Relaxed surfaces of Ti5Al2CN2 (R3m)

Miller indices refer to the conventional cell with roughly a = 3.0 Å, c = 48.0 Å. A slab's termination, or an adsorbate's site, needn't be the most stable one. Unless it was free, the lattice is the bulk crystal's, which may come from another functional.

A (01-12) slab (8 Al, 4 C, 8 N and 20 Ti atoms), relaxed in r2SCAN with the first 18 atoms held:
40
Lattice="3.0116 0 0 0 16.1145 0 0 0 26.6671" pbc="T T F"
Ti 0 6.492 11.049
C 1.506 0.812 11.307
Al 0 11.004 11.538
N 1.506 7.54 12.037
Ti 0 15.567 12.034
Al 0 4.081 12.536
N 1.506 14.215 12.761
Ti 0 8.601 13.026
Ti 1.506 1.729 13.155
Ti 0 13.032 13.507
Ti 1.506 6.211 13.642
C 0 0.531 13.9
Al 1.506 10.723 14.131
N 0 7.259 14.63
Ti 1.506 15.285 14.626
Al 1.506 3.799 15.129
N 0 13.933 15.354
Ti 1.506 8.319 15.619
Al 0 4.648 7.642
Ti 1.506 2.245 8.05
C 0 1.008 8.614
Ti 1.506 6.788 8.63
N 0 7.917 9.408
Ti 1.506 15.877 9.514
Al 1.506 4.347 10.016
N 0 14.469 10.132
Ti 1.506 8.852 10.456
Ti 0 2.036 10.55
Ti 1.506 13.373 10.906
Ti 0 1.385 15.816
Ti 1.506 12.701 16.068
Ti 0 5.96 16.216
C 1.506 0.239 16.576
Al 0 10.43 16.638
Ti 0 14.926 17.134
N 1.506 6.892 17.266
Ti 0 8.025 18.042
N 1.506 13.698 17.998
Ti 0 12.476 18.509
Al 1.506 10.164 19.064

A (0001) slab (2 Al, 1 C, 2 N and 5 Ti atoms), relaxed in r2SCAN with the first 3 atoms held:
10
Lattice="3.0116 0 0 -1.5058 2.6081 0 0 0 28.4496" pbc="T T F"
Ti 0 0 11.897
Al 0 1.739 14.126
Ti 0 0 16.354
Al 0 0 7.366
Ti 0 1.739 9.575
N 1.506 0.869 10.746
N 1.506 0.869 17.45
Ti 0 1.739 18.71
C 0 0 20.014
Ti 1.506 0.869 21.084

A (01-15) slab (10 Al, 5 C, 10 N and 25 Ti atoms), relaxed in r2SCAN with the first 21 atoms held:
50
Lattice="3.0116 0 0 1.5058 16.5997 0 0 0 28.4741" pbc="T T F"
C 3.012 13.973 11.752
Ti 1.506 5.481 12.15
Ti 1.506 12.516 12.257
Ti 3.012 3.024 12.384
N 3.012 11.067 12.765
Ti 1.506 9.783 13.317
Al 3.012 0.41 13.476
N 1.506 3.905 13.524
Al 3.012 7.404 13.573
Ti 3.012 14.59 13.721
C 1.506 13.29 14.269
Ti 3.012 4.798 14.667
Ti 3.012 11.833 14.774
Ti 1.506 2.341 14.901
N 1.506 10.384 15.282
Ti 3.012 9.1 15.834
N 3.012 3.222 16.041
Al 3.012 16.327 15.994
Al 1.506 6.721 16.09
Ti 1.506 13.907 16.238
C 3.012 12.607 16.786
Ti 3.012 4.339 7.645
N 1.506 5.36 8.469
Al 3.012 1.656 8.569
Ti 3.012 15.881 8.746
C 1.506 14.565 9.109
Ti 3.012 6.119 9.656
Ti 3.012 13.207 9.807
Ti 1.506 3.68 9.885
N 1.506 11.72 10.203
Ti 3.012 10.529 10.801
Al 1.506 1.079 10.983
N 3.012 4.593 11.033
Al 1.506 8.093 11.086
Ti 1.506 15.286 11.177
Ti 1.506 4.158 17.152
Ti 1.506 11.155 17.269
Ti 3.012 1.718 17.464
N 3.012 9.74 17.801
Ti 1.506 8.408 18.318
Al 1.506 15.627 18.384
Al 3.012 6.08 18.512
N 1.506 2.568 18.594
Ti 3.012 13.173 18.799
C 1.506 11.927 19.376
Ti 3.012 3.531 19.545
Ti 3.012 10.441 19.713
N 1.506 9.099 20.374
Ti 3.012 7.81 20.689
Al 1.506 5.46 20.892

A (10-11) slab (8 Al, 4 C, 8 N and 20 Ti atoms), relaxed in r2SCAN with the first 18 atoms held:
40
Lattice="3.0116 0 0 -1.5058 16.044 0 0 0 27.2314" pbc="T T F"
Ti 1.506 9.345 11.321
Al 1.506 4.805 11.567
Ti 1.506 0.157 11.82
Al 0 11.618 12.068
Ti 0 7.086 12.314
Ti 0 2.585 12.559
N 1.506 14.984 12.756
N 1.506 8.28 13.12
C 1.506 1.522 13.487
Ti 0 13.938 13.684
Ti 0 9.486 13.925
Al 0 4.947 14.172
Ti 0 0.298 14.424
Al 1.506 11.759 14.673
Ti 1.506 7.228 14.919
Ti 1.506 2.726 15.163
N 0 15.125 15.361
N 0 8.422 15.725
Ti 0 2.245 7.552
C 1.506 1.089 8.162
Al 0 4.753 9.085
Ti 0 0.018 9.282
Ti 1.506 2.454 9.917
Ti 1.506 6.994 9.861
N 0 14.788 10.124
N 0 8.239 10.455
C 0 1.345 10.874
Ti 1.506 13.839 11.062
C 0 1.662 16.117
Ti 1.506 14.027 16.263
Ti 1.506 9.638 16.501
Al 1.506 5.167 16.667
Ti 1.506 0.383 16.928
Al 0 11.888 17.187
Ti 0 7.415 17.499
N 1.506 15.343 17.992
N 1.506 8.507 18.383
Ti 0 14.224 18.7
Ti 0 9.751 18.953
Al 1.506 12.028 19.62

A (01-18) slab (10 Al, 5 C, 10 N and 25 Ti atoms), relaxed in r2SCAN with the first 18 atoms held:
50
Lattice="3.0116 0 0 0 17.465 0 0 0 26.7842" pbc="T T F"
N 1.506 7.663 11.278
Al 1.506 3.922 11.55
Ti 0 6.312 11.64
Ti 0 16.185 12.135
Ti 1.506 1.184 12.257
Ti 1.506 11.011 12.732
Al 0 13.44 12.839
C 0 9.645 13.087
Ti 1.506 8.131 13.377
N 1.506 16.892 13.39
N 0 6.624 13.671
Al 0 2.883 13.942
Ti 1.506 5.274 14.032
Ti 1.506 15.146 14.527
Ti 0 0.146 14.649
Ti 0 9.973 15.124
Al 1.506 12.402 15.231
C 1.506 8.607 15.479
Ti 0 0.603 7.594
Ti 1.506 12.986 7.989
C 0 11.634 8.157
Al 0 15.342 8.182
N 1.506 1.478 8.549
Ti 1.506 10.189 8.649
N 0 8.668 8.836
Al 0 4.975 9.259
Ti 1.506 7.413 9.271
Ti 0 2.158 9.804
Ti 1.506 17.154 9.763
Ti 0 12.054 10.308
Al 1.506 14.444 10.479
C 1.506 10.667 10.671
N 0 0.469 11.013
Ti 0 9.19 11.006
Ti 0 7.099 15.747
N 0 15.861 15.769
N 1.506 5.624 16.074
Al 1.506 1.873 16.275
Ti 0 4.234 16.392
Ti 0 14.168 16.969
Ti 1.506 16.643 17.027
Al 0 11.371 17.496
Ti 1.506 8.881 17.551
C 0 7.567 17.946
Ti 1.506 6.05 18.066
N 1.506 14.847 18.223
N 0 4.632 18.526
Al 0 0.994 18.609
Ti 1.506 3.313 18.659
Ti 0 15.711 19.184
